Relaxed structures from a DFT study of Si at the Σ5 (210)[001] symmetric tilt grain boundary in bcc W

They can include metastable forms and reference structures, such as a clean host or a free molecule. Learned potentials proposed many of the starting structures, and made any amorphous part.

A periodic cell (SiW145), relaxed in r2SCAN with the first 21 atoms held:
146
Lattice="12.676 0 0 0 7.0861 0 0 0 26.4684" pbc="T T T"
W 3.169 1.642 0
W 10.769 1.749 0.143
W 0.669 1.755 0.319
W 5.544 4.136 1.034
W 2.366 4.169 1.057
W 8.754 4.179 1.052
W 11.907 4.211 1.064
W 7.132 6.47 1.429
W 4.016 6.428 1.463
W 10.299 6.393 1.517
W 0.834 6.362 1.565
W 5.504 6.362 24.903
W 2.322 6.428 25.006
W 8.715 6.393 24.951
W 11.882 6.47 25.039
W 0.794 4.136 25.435
W 3.972 4.169 25.412
W 7.107 4.211 25.404
W 10.26 4.179 25.416
W 5.669 1.755 26.15
W 8.245 1.749 26.325
W 5.569 1.459 2.299
W 8.787 1.433 2.401
W 2.388 1.415 2.486
W 11.902 1.4 2.525
W 0.801 3.554 3.138
W 3.974 3.57 3.11
W 7.163 3.575 3.108
W 10.334 3.568 3.131
W 5.58 5.731 3.713
W 2.404 5.709 3.759
W 8.735 5.723 3.755
W 11.899 5.706 3.785
W 0.813 0.727 4.527
W 4.002 0.734 4.485
W 7.157 0.743 4.477
W 10.308 0.735 4.523
W 2.403 2.875 5.228
W 5.577 2.88 5.2
W 8.737 2.884 5.236
W 11.899 2.88 5.26
W 0.811 5.011 5.906
W 3.995 5.012 5.883
W 7.158 5.017 5.898
W 10.312 5.016 5.918
W 2.409 0.047 6.609
W 11.888 0.048 6.644
W 5.587 0.053 6.6
W 8.73 0.052 6.646
W 0.811 2.17 7.346
W 3.993 2.173 7.329
W 7.155 2.182 7.354
W 10.313 2.179 7.37
W 2.404 4.302 7.988
W 5.575 4.313 8.003
W 11.901 4.314 8.034
W 8.734 4.324 8.069
W 0.813 6.448 8.728
W 3.99 6.449 8.712
W 7.171 6.455 8.777
W 10.299 6.454 8.798
W 2.402 1.47 9.459
W 5.57 1.474 9.469
W 8.734 1.471 9.525
W 11.903 1.469 9.489
W 0.829 3.612 10.122
W 3.969 3.617 10.11
W 7.136 3.65 10.148
W 10.33 3.645 10.159
W 2.395 5.761 10.726
W 5.54 5.764 10.772
W 11.942 5.758 10.811
W 8.74 5.782 11.111
W 0.805 0.748 11.704
W 3.983 0.763 11.679
W 7.132 0.782 11.725
W 10.337 0.776 11.744
W 2.395 2.925 12.186
W 5.527 2.957 12.185
W 8.725 3.028 12.16
W 11.935 2.956 12.191
W 1.079 5.363 13.032
W 3.809 5.366 12.963
W 6.417 5.369 13.17
W 11.12 5.36 13.229
Si 8.743 4.819 13.896
W 8.727 0.332 13.986
W 7.165 2.766 14.299
W 10.273 2.764 14.305
W 0.771 2.922 14.292
W 3.977 2.932 14.28
W 2.377 0.581 14.673
W 5.567 0.611 14.707
W 11.854 0.632 14.737
W 3.987 5.601 15.544
W 0.702 5.613 15.586
W 7.151 5.609 15.694
W 10.27 5.615 15.719
W 2.36 3.494 16.344
W 5.554 3.476 16.342
W 8.711 3.453 16.381
W 11.854 3.476 16.36
W 3.94 1.329 16.931
W 0.785 1.334 16.958
W 7.124 1.31 16.969
W 10.288 1.317 16.99
W 2.36 6.327 17.692
W 5.522 6.331 17.713
W 11.883 6.332 17.741
W 8.706 6.327 17.756
W 0.775 4.197 18.445
W 3.945 4.198 18.42
W 7.112 4.189 18.458
W 10.295 4.19 18.482
W 2.358 2.072 19.118
W 5.525 2.066 19.107
W 8.704 2.058 19.13
W 11.874 2.068 19.132
W 3.931 7.04 19.814
W 7.111 7.035 19.834
W 0.78 7.045 19.851
W 10.298 7.04 19.865
W 2.357 4.929 20.565
W 5.522 4.926 20.554
W 8.704 4.926 20.573
W 11.877 4.928 20.588
W 3.937 2.801 21.216
W 7.111 2.799 21.214
W 0.776 2.804 21.262
W 10.285 2.8 21.259
W 5.521 0.665 21.935
W 2.346 0.67 21.972
W 8.705 0.663 21.962
W 11.874 0.677 22.001
W 0.773 5.677 22.745
W 3.938 5.656 22.688
W 7.11 5.65 22.683
W 10.286 5.668 22.725
W 5.536 3.511 23.332
W 8.678 3.524 23.35
W 2.371 3.526 23.359
W 11.859 3.529 23.375
W 7.109 1.365 23.945
W 3.951 1.383 23.978
W 10.232 1.401 24.074
W 0.779 1.431 24.163

A periodic cell (SiW145), relaxed in r2SCAN with the first 21 atoms held:
146
Lattice="12.676 0 0 0 7.0861 0 0 0 26.4684" pbc="T T T"
W 3.169 1.642 0
W 10.769 1.749 0.143
W 0.669 1.755 0.319
W 5.544 4.136 1.034
W 2.366 4.169 1.057
W 8.754 4.179 1.052
W 11.907 4.211 1.064
W 7.132 6.47 1.429
W 4.016 6.428 1.463
W 10.299 6.393 1.517
W 0.834 6.362 1.565
W 5.504 6.362 24.903
W 2.322 6.428 25.006
W 8.715 6.393 24.951
W 11.882 6.47 25.039
W 0.794 4.136 25.435
W 3.972 4.169 25.412
W 7.107 4.211 25.404
W 10.26 4.179 25.416
W 5.669 1.755 26.15
W 8.245 1.749 26.325
W 5.563 1.429 2.301
W 8.783 1.401 2.399
W 2.383 1.379 2.488
W 11.901 1.364 2.524
W 0.798 3.51 3.137
W 3.966 3.524 3.105
W 7.158 3.529 3.096
W 10.335 3.523 3.123
W 5.569 5.675 3.715
W 2.395 5.653 3.772
W 8.732 5.668 3.754
W 11.898 5.651 3.792
W 0.807 0.661 4.532
W 3.99 0.663 4.488
W 7.146 0.672 4.468
W 10.306 0.666 4.518
W 2.393 2.795 5.24
W 5.564 2.798 5.194
W 8.73 2.8 5.223
W 11.895 2.8 5.265
W 0.804 4.925 5.916
W 3.98 4.92 5.891
W 7.145 4.926 5.885
W 10.308 4.928 5.909
W 2.393 7.033 6.631
W 5.565 7.038 6.599
W 8.724 7.039 6.631
W 11.886 7.036 6.657
W 3.976 2.053 7.339
W 7.141 2.063 7.335
W 0.801 2.061 7.358
W 10.304 2.067 7.355
W 2.386 4.184 8.009
W 5.56 4.183 7.99
W 8.72 4.192 8.024
W 11.89 4.193 8.045
W 3.973 6.317 8.725
W 7.148 6.327 8.737
W 0.788 6.328 8.758
W 10.303 6.324 8.778
W 2.387 1.307 9.498
W 5.553 1.308 9.482
W 8.722 1.329 9.512
W 11.882 1.327 9.531
W 3.969 3.442 10.105
W 0.808 3.467 10.119
W 7.123 3.467 10.104
W 10.3 3.486 10.12
W 2.394 5.603 10.773
W 5.54 5.604 10.761
W 8.663 5.6 10.887
W 11.924 5.597 10.914
W 0.767 0.614 11.784
W 7.16 0.623 11.763
W 10.303 0.582 11.804
W 3.964 0.583 11.863
W 2.386 2.804 12.169
W 5.546 2.802 12.165
W 8.707 2.927 12.183
W 11.894 2.929 12.19
Si 3.975 4.868 12.606
W 1.632 5.424 13.289
W 6.328 5.434 13.267
W 8.946 5.375 13.459
W 11.698 5.37 13.495
W 10.3 2.934 14.287
W 0.753 2.973 14.286
W 3.96 2.979 14.282
W 7.173 2.98 14.277
W 2.364 0.769 14.733
W 5.557 0.768 14.724
W 8.704 0.759 14.762
W 11.888 0.769 14.781
W 3.96 5.775 15.38
W 0.757 5.763 15.7
W 7.163 5.759 15.684
W 10.296 5.766 15.741
W 2.361 3.648 16.309
W 5.553 3.645 16.302
W 8.73 3.616 16.352
W 11.865 3.621 16.36
W 3.953 1.47 16.942
W 0.789 1.476 16.994
W 7.121 1.474 16.976
W 10.299 1.473 17.014
W 2.389 6.457 17.683
W 5.517 6.456 17.671
W 8.712 6.451 17.744
W 11.882 6.452 17.758
W 3.951 4.327 18.392
W 7.12 4.312 18.438
W 0.788 4.312 18.463
W 10.296 4.304 18.488
W 2.367 2.181 19.105
W 5.529 2.18 19.091
W 8.706 2.172 19.128
W 11.881 2.175 19.142
W 3.942 0.051 19.811
W 7.11 0.05 19.824
W 0.79 0.056 19.864
W 10.299 0.052 19.873
W 5.526 5.016 20.54
W 2.366 5.017 20.56
W 8.702 5.014 20.572
W 11.88 5.015 20.591
W 3.944 2.883 21.21
W 7.112 2.88 21.21
W 0.782 2.88 21.268
W 10.287 2.878 21.262
W 5.524 0.732 21.927
W 2.353 0.739 21.968
W 8.705 0.732 21.959
W 11.875 0.741 22.004
W 3.942 5.712 22.693
W 7.11 5.707 22.683
W 10.288 5.721 22.732
W 0.779 5.731 22.753
W 5.537 3.555 23.324
W 8.679 3.567 23.343
W 2.374 3.572 23.351
W 11.862 3.574 23.368
W 7.111 1.399 23.943
W 3.954 1.416 23.977
W 10.23 1.431 24.072
W 0.783 1.458 24.17

A periodic cell (SiW145), relaxed in r2SCAN with the first 21 atoms held:
146
Lattice="12.676 0 0 0 7.0861 0 0 0 26.4684" pbc="T T T"
W 3.169 1.642 0
W 10.769 1.749 0.143
W 0.669 1.755 0.319
W 5.544 4.136 1.034
W 2.366 4.169 1.057
W 8.754 4.179 1.052
W 11.907 4.211 1.064
W 7.132 6.47 1.429
W 4.016 6.428 1.463
W 10.299 6.393 1.517
W 0.834 6.362 1.565
W 5.504 6.362 24.903
W 2.322 6.428 25.006
W 8.715 6.393 24.951
W 11.882 6.47 25.039
W 0.794 4.136 25.435
W 3.972 4.169 25.412
W 7.107 4.211 25.404
W 10.26 4.179 25.416
W 5.669 1.755 26.15
W 8.245 1.749 26.325
W 5.561 1.43 2.301
W 8.786 1.4 2.397
W 2.385 1.379 2.489
W 11.904 1.365 2.525
W 0.801 3.509 3.139
W 3.968 3.524 3.107
W 7.159 3.527 3.093
W 10.338 3.523 3.122
W 5.57 5.675 3.715
W 2.398 5.654 3.776
W 8.736 5.666 3.751
W 11.905 5.65 3.793
W 0.812 0.661 4.536
W 3.991 0.666 4.489
W 7.148 0.67 4.465
W 10.312 0.664 4.515
W 2.396 2.797 5.247
W 5.566 2.799 5.194
W 8.734 2.797 5.215
W 11.902 2.8 5.266
W 0.811 4.926 5.92
W 3.982 4.923 5.892
W 7.148 4.922 5.883
W 10.316 4.927 5.907
W 2.397 7.036 6.644
W 5.565 7.039 6.598
W 8.728 7.036 6.618
W 11.902 7.036 6.66
W 3.98 2.062 7.34
W 7.146 2.054 7.333
W 0.808 2.065 7.362
W 10.313 2.063 7.353
W 2.396 4.192 8.033
W 5.56 4.183 7.989
W 8.731 4.184 8.002
W 11.899 4.193 8.048
W 3.968 6.327 8.738
W 7.143 6.317 8.72
W 0.808 6.325 8.784
W 10.323 6.327 8.758
W 2.388 1.329 9.515
W 5.561 1.308 9.481
W 8.722 1.306 9.494
W 11.9 1.326 9.535
W 7.138 3.444 10.103
W 0.808 3.487 10.123
W 3.986 3.466 10.106
W 10.3 3.467 10.118
W 5.563 5.605 10.758
W 8.708 5.602 10.775
W 2.451 5.602 10.884
W 11.868 5.596 10.924
W 0.794 0.583 11.807
W 3.942 0.625 11.762
W 10.333 0.609 11.787
W 7.133 0.584 11.856
W 5.551 2.798 12.164
W 8.711 2.808 12.168
W 2.389 2.922 12.183
W 11.879 2.936 12.193
Si 7.105 4.866 12.603
W 4.737 5.419 13.256
W 9.43 5.436 13.301
W 2.109 5.374 13.45
W 12.035 5.369 13.507
W 0.778 2.933 14.289
W 3.907 2.975 14.281
W 7.122 2.979 14.28
W 10.326 2.975 14.284
W 5.515 0.765 14.723
W 8.709 0.769 14.73
W 2.367 0.758 14.763
W 11.861 0.772 14.786
W 7.106 5.777 15.377
W 0.775 5.767 15.743
W 3.902 5.759 15.678
W 10.312 5.764 15.706
W 5.517 3.645 16.301
W 8.71 3.647 16.306
W 2.34 3.617 16.354
W 11.881 3.621 16.363
W 7.111 1.47 16.938
W 0.771 1.473 17.018
W 3.942 1.472 16.982
W 10.279 1.477 16.992
W 2.357 6.451 17.75
W 5.546 6.455 17.669
W 8.677 6.457 17.679
W 11.867 6.451 17.76
W 3.942 4.313 18.444
W 7.112 4.326 18.386
W 0.771 4.304 18.494
W 10.278 4.314 18.459
W 2.356 2.173 19.136
W 5.527 2.18 19.09
W 8.694 2.182 19.099
W 11.86 2.175 19.143
W 3.944 0.051 19.834
W 7.112 0.051 19.802
W 0.768 0.053 19.887
W 10.275 0.055 19.851
W 5.529 5.016 20.539
W 2.357 5.014 20.582
W 8.692 5.018 20.551
W 11.86 5.015 20.592
W 3.942 2.878 21.226
W 7.11 2.885 21.194
W 0.768 2.879 21.28
W 10.274 2.88 21.25
W 5.526 0.733 21.926
W 8.697 0.737 21.945
W 2.345 0.735 21.983
W 11.86 0.741 22.005
W 3.943 5.712 22.699
W 7.11 5.708 22.678
W 10.275 5.722 22.722
W 0.768 5.73 22.763
W 5.539 3.555 23.324
W 8.675 3.57 23.337
W 2.369 3.57 23.357
W 11.852 3.574 23.368
W 7.109 1.402 23.94
W 3.955 1.415 23.98
W 10.223 1.432 24.07
W 0.773 1.458 24.171

A periodic cell (SiW145), relaxed in r2SCAN with the first 21 atoms held:
146
Lattice="12.676 0 0 0 7.0861 0 0 0 26.4684" pbc="T T T"
W 3.169 1.642 0
W 10.769 1.749 0.143
W 0.669 1.755 0.319
W 5.544 4.136 1.034
W 2.366 4.169 1.057
W 8.754 4.179 1.052
W 11.907 4.211 1.064
W 7.132 6.47 1.429
W 4.016 6.428 1.463
W 10.299 6.393 1.517
W 0.834 6.362 1.565
W 5.504 6.362 24.903
W 2.322 6.428 25.006
W 8.715 6.393 24.951
W 11.882 6.47 25.039
W 0.794 4.136 25.435
W 3.972 4.169 25.412
W 7.107 4.211 25.404
W 10.26 4.179 25.416
W 5.669 1.755 26.15
W 8.245 1.749 26.325
W 5.563 1.448 2.297
W 8.791 1.423 2.4
W 2.385 1.403 2.492
W 11.906 1.389 2.529
W 0.803 3.541 3.145
W 3.969 3.554 3.11
W 7.162 3.558 3.097
W 10.342 3.555 3.129
W 5.574 5.711 3.711
W 8.742 5.704 3.748
W 2.4 5.691 3.773
W 11.909 5.689 3.797
W 0.815 0.708 4.544
W 3.994 0.712 4.489
W 7.156 0.718 4.465
W 10.32 0.712 4.522
W 5.572 2.852 5.189
W 8.745 2.853 5.221
W 2.398 2.852 5.251
W 11.909 2.852 5.275
W 0.814 4.983 5.934
W 3.986 4.981 5.887
W 7.156 4.985 5.875
W 10.326 4.985 5.919
W 2.399 0.012 6.641
W 5.572 0.022 6.585
W 8.743 0.018 6.617
W 11.91 0.016 6.681
W 3.984 2.136 7.338
W 7.156 2.14 7.323
W 0.813 2.134 7.379
W 10.326 2.136 7.365
W 2.398 4.265 8.04
W 5.571 4.265 7.974
W 8.745 4.266 8.011
W 11.91 4.262 8.078
W 3.98 6.406 8.726
W 7.158 6.41 8.706
W 0.811 6.405 8.798
W 10.339 6.409 8.774
W 2.4 1.417 9.503
W 5.571 1.43 9.454
W 8.741 1.426 9.483
W 11.912 1.413 9.592
W 4.006 3.564 10.112
W 7.136 3.574 10.099
W 0.822 3.561 10.166
W 10.311 3.559 10.153
W 5.565 5.725 10.71
W 2.445 5.69 10.834
W 8.725 5.706 10.756
W 11.897 5.65 10.985
W 3.952 0.709 11.716
W 7.176 0.741 11.685
W 10.364 0.659 11.832
W 0.773 0.626 11.872
Si 11.894 2.767 12.137
W 2.431 2.926 12.177
W 5.564 2.898 12.17
W 8.695 2.936 12.176
W 6.99 5.349 12.921
W 4.411 5.366 13.083
W 9.482 5.449 13.242
W 1.886 5.344 13.359
W 11.982 5.086 13.543
W 0.764 2.811 14.263
W 10.321 2.837 14.26
W 3.926 2.926 14.277
W 7.128 2.952 14.262
W 5.55 0.615 14.666
W 2.377 0.692 14.728
W 8.679 0.663 14.674
W 11.851 0.67 14.75
W 7.118 5.637 15.536
W 3.885 5.664 15.625
W 0.752 5.684 15.714
W 10.308 5.66 15.703
W 2.327 3.53 16.331
W 5.517 3.534 16.323
W 8.72 3.524 16.314
W 11.873 3.508 16.342
W 7.105 1.379 16.932
W 0.77 1.387 16.998
W 3.939 1.388 16.963
W 10.279 1.382 16.984
W 2.355 6.376 17.728
W 5.523 6.373 17.686
W 8.688 6.374 17.701
W 11.864 6.371 17.746
W 3.935 4.24 18.436
W 7.107 4.239 18.412
W 0.767 4.234 18.473
W 10.28 4.234 18.455
W 2.352 2.11 19.121
W 5.522 2.11 19.098
W 8.692 2.111 19.105
W 11.861 2.105 19.136
W 3.936 7.076 19.827
W 7.108 7.075 19.806
W 0.767 7.081 19.874
W 10.278 7.079 19.853
W 5.522 4.959 20.542
W 2.353 4.961 20.573
W 8.693 4.962 20.556
W 11.862 4.961 20.584
W 3.938 2.83 21.222
W 7.107 2.833 21.2
W 10.274 2.831 21.25
W 0.767 2.833 21.274
W 5.522 0.69 21.927
W 8.696 0.694 21.95
W 2.343 0.696 21.978
W 11.861 0.701 22.001
W 3.939 5.679 22.694
W 7.108 5.673 22.676
W 10.276 5.688 22.719
W 0.767 5.698 22.756
W 5.536 3.528 23.326
W 8.675 3.543 23.342
W 2.368 3.544 23.359
W 11.853 3.546 23.37
W 7.109 1.379 23.942
W 3.951 1.395 23.98
W 10.226 1.413 24.068
W 0.773 1.442 24.169

A periodic cell (SiW145), relaxed in r2SCAN with the first 21 atoms held:
146
Lattice="12.676 0 0 0 7.0861 0 0 0 26.4684" pbc="T T T"
W 3.169 1.642 0
W 10.769 1.749 0.143
W 0.669 1.755 0.319
W 5.544 4.136 1.034
W 2.366 4.169 1.057
W 8.754 4.179 1.052
W 11.907 4.211 1.064
W 7.132 6.47 1.429
W 4.016 6.428 1.463
W 10.299 6.393 1.517
W 0.834 6.362 1.565
W 5.504 6.362 24.903
W 2.322 6.428 25.006
W 8.715 6.393 24.951
W 11.882 6.47 25.039
W 0.794 4.136 25.435
W 3.972 4.169 25.412
W 7.107 4.211 25.404
W 10.26 4.179 25.416
W 5.669 1.755 26.15
W 8.245 1.749 26.325
W 5.56 1.449 2.302
W 8.789 1.42 2.397
W 2.385 1.402 2.492
W 11.907 1.388 2.528
W 0.805 3.54 3.147
W 3.968 3.556 3.114
W 7.159 3.556 3.097
W 10.341 3.551 3.125
W 5.571 5.711 3.712
W 8.738 5.702 3.747
W 2.4 5.691 3.781
W 11.91 5.686 3.792
W 0.817 0.706 4.545
W 3.991 0.711 4.494
W 7.15 0.716 4.464
W 10.318 0.709 4.518
W 8.739 2.849 5.212
W 5.566 2.853 5.199
W 2.398 2.847 5.255
W 11.91 2.851 5.274
W 0.817 4.98 5.935
W 3.981 4.98 5.903
W 7.15 4.983 5.875
W 10.323 4.981 5.906
W 5.564 0.017 6.593
W 8.736 0.018 6.608
W 2.399 0.017 6.663
W 11.912 0.008 6.665
W 7.15 2.136 7.324
W 0.816 2.131 7.384
W 3.978 2.132 7.352
W 10.323 2.135 7.357
W 5.56 4.263 7.996
W 8.736 4.264 7.992
W 2.401 4.263 8.058
W 11.915 4.261 8.064
W 3.972 6.408 8.745
W 7.148 6.407 8.706
W 0.82 6.398 8.8
W 10.333 6.401 8.752
W 5.564 1.427 9.463
W 8.732 1.422 9.47
W 11.908 1.405 9.536
W 2.396 1.425 9.565
W 3.993 3.559 10.143
W 7.147 3.571 10.099
W 10.3 3.557 10.132
W 0.828 3.562 10.182
W 5.566 5.717 10.731
W 8.723 5.71 10.738
W 2.47 5.684 10.89
W 11.889 5.662 10.921
W 7.152 0.742 11.686
W 3.962 0.702 11.762
W 10.352 0.674 11.754
W 0.793 0.594 11.859
Si 2.356 2.702 12.139
W 5.576 2.907 12.17
W 8.711 2.923 12.176
W 11.862 2.95 12.194
W 7.088 5.344 12.91
W 4.538 5.409 13.149
W 9.601 5.45 13.2
W 2.004 5.058 13.382
W 12.096 5.328 13.517
W 3.893 2.855 14.23
W 0.768 2.789 14.274
W 10.311 2.925 14.281
W 7.13 2.955 14.257
W 5.53 0.63 14.627
W 2.376 0.632 14.688
W 8.652 0.641 14.689
W 11.827 0.7 14.777
W 7.104 5.631 15.523
W 3.879 5.639 15.64
W 0.791 5.685 15.714
W 10.296 5.673 15.703
W 2.335 3.498 16.32
W 5.496 3.516 16.29
W 8.702 3.534 16.332
W 11.884 3.539 16.349
W 7.101 1.376 16.925
W 0.766 1.386 17.001
W 3.933 1.369 16.95
W 10.273 1.395 16.985
W 2.352 6.368 17.727
W 5.52 6.369 17.678
W 8.682 6.377 17.707
W 11.863 6.377 17.747
W 3.932 4.229 18.424
W 7.103 4.236 18.406
W 0.769 4.233 18.473
W 10.276 4.239 18.462
W 2.352 2.102 19.12
W 5.519 2.107 19.089
W 8.69 2.112 19.108
W 11.859 2.11 19.134
W 3.935 7.072 19.825
W 7.105 7.073 19.803
W 0.767 7.08 19.874
W 10.276 7.08 19.851
W 5.521 4.958 20.539
W 2.353 4.957 20.57
W 8.69 4.96 20.555
W 11.861 4.962 20.585
W 3.937 2.828 21.218
W 7.106 2.832 21.198
W 0.767 2.833 21.273
W 10.272 2.83 21.251
W 5.521 0.689 21.927
W 8.694 0.693 21.948
W 2.342 0.694 21.976
W 11.86 0.701 22.002
W 3.939 5.676 22.693
W 7.106 5.672 22.674
W 10.275 5.69 22.718
W 0.767 5.698 22.755
W 5.535 3.527 23.325
W 8.674 3.541 23.341
W 2.368 3.543 23.358
W 11.852 3.548 23.37
W 7.108 1.379 23.942
W 3.952 1.395 23.977
W 10.227 1.413 24.069
W 0.773 1.442 24.168

A periodic cell (SiW145), relaxed in r2SCAN with the first 21 atoms held:
146
Lattice="12.676 0 0 0 7.0861 0 0 0 26.4684" pbc="T T T"
W 3.169 1.642 0
W 10.769 1.749 0.143
W 0.669 1.755 0.319
W 5.544 4.136 1.034
W 2.366 4.169 1.057
W 8.754 4.179 1.052
W 11.907 4.211 1.064
W 7.132 6.47 1.429
W 4.016 6.428 1.463
W 10.299 6.393 1.517
W 0.834 6.362 1.565
W 5.504 6.362 24.903
W 2.322 6.428 25.006
W 8.715 6.393 24.951
W 11.882 6.47 25.039
W 0.794 4.136 25.435
W 3.972 4.169 25.412
W 7.107 4.211 25.404
W 10.26 4.179 25.416
W 5.669 1.755 26.15
W 8.245 1.749 26.325
W 5.565 1.445 2.302
W 8.787 1.418 2.4
W 2.384 1.397 2.489
W 11.903 1.387 2.529
W 0.801 3.534 3.141
W 3.969 3.546 3.111
W 10.336 3.548 3.126
W 7.159 3.551 3.099
W 5.57 5.703 3.711
W 2.399 5.683 3.778
W 8.733 5.697 3.757
W 11.903 5.681 3.787
W 0.81 0.697 4.534
W 3.993 0.701 4.49
W 7.148 0.708 4.468
W 10.312 0.7 4.516
W 2.398 2.834 5.246
W 5.566 2.846 5.208
W 8.731 2.838 5.221
W 11.901 2.844 5.268
W 0.81 4.969 5.921
W 3.981 4.968 5.891
W 7.147 4.971 5.882
W 10.314 4.97 5.91
W 2.397 0.001 6.637
W 5.566 0.005 6.595
W 8.728 0.005 6.621
W 11.898 7.082 6.656
W 3.981 2.118 7.336
W 7.144 2.12 7.329
W 0.809 2.116 7.368
W 10.311 2.118 7.36
W 2.395 4.249 8.024
W 8.727 4.25 8.01
W 5.561 4.251 8.032
W 11.898 4.249 8.056
W 3.971 6.392 8.72
W 7.149 6.393 8.713
W 0.797 6.382 8.771
W 10.323 6.383 8.762
W 2.396 1.406 9.491
W 5.561 1.363 9.509
W 8.721 1.41 9.482
W 11.896 1.384 9.532
W 0.814 3.54 10.143
W 3.99 3.549 10.109
W 10.299 3.54 10.136
W 7.123 3.558 10.104
Si 5.547 5.747 10.652
W 2.435 5.684 10.789
W 8.693 5.687 10.768
W 11.895 5.64 10.947
W 3.919 0.716 11.736
W 7.197 0.723 11.724
W 0.769 0.635 11.8
W 10.341 0.641 11.791
W 2.42 2.899 12.176
W 5.554 2.868 12.172
W 8.682 2.917 12.173
W 11.886 2.952 12.202
W 4.279 5.31 12.921
W 6.856 5.324 12.874
W 1.774 5.38 13.308
W 9.35 5.425 13.287
W 11.893 5.338 13.554
W 0.77 2.897 14.291
W 3.931 2.946 14.275
W 10.306 2.91 14.285
W 7.146 2.965 14.269
W 5.537 0.623 14.614
W 2.389 0.694 14.719
W 8.671 0.689 14.704
W 11.866 0.732 14.788
W 3.915 5.668 15.538
W 7.129 5.663 15.514
W 0.772 5.708 15.732
W 10.29 5.705 15.728
W 5.529 3.544 16.315
W 2.344 3.552 16.342
W 8.717 3.551 16.337
W 11.871 3.564 16.366
W 3.943 1.391 16.948
W 7.109 1.391 16.934
W 0.776 1.414 17.006
W 10.284 1.413 16.998
W 2.369 6.393 17.72
W 5.527 6.386 17.669
W 8.686 6.394 17.709
W 11.869 6.397 17.76
W 3.941 4.258 18.419
W 7.111 4.257 18.409
W 0.776 4.255 18.482
W 10.283 4.256 18.473
W 2.359 2.124 19.122
W 5.525 2.12 19.092
W 8.694 2.125 19.112
W 11.866 2.125 19.144
W 3.942 0.002 19.819
W 7.106 0.001 19.806
W 0.776 0.011 19.876
W 10.281 0.009 19.86
W 5.524 4.972 20.54
W 2.359 4.973 20.572
W 8.694 4.975 20.56
W 11.867 4.976 20.59
W 3.941 2.842 21.216
W 7.108 2.843 21.199
W 0.772 2.844 21.276
W 10.276 2.843 21.256
W 5.524 0.699 21.926
W 2.348 0.705 21.976
W 8.697 0.703 21.951
W 11.866 0.711 22.005
W 3.942 5.685 22.694
W 7.108 5.681 22.676
W 10.278 5.697 22.723
W 0.771 5.707 22.755
W 5.537 3.534 23.324
W 8.675 3.548 23.342
W 2.37 3.551 23.357
W 11.855 3.554 23.371
W 7.109 1.383 23.942
W 3.953 1.4 23.978
W 10.227 1.418 24.07
W 0.777 1.447 24.169
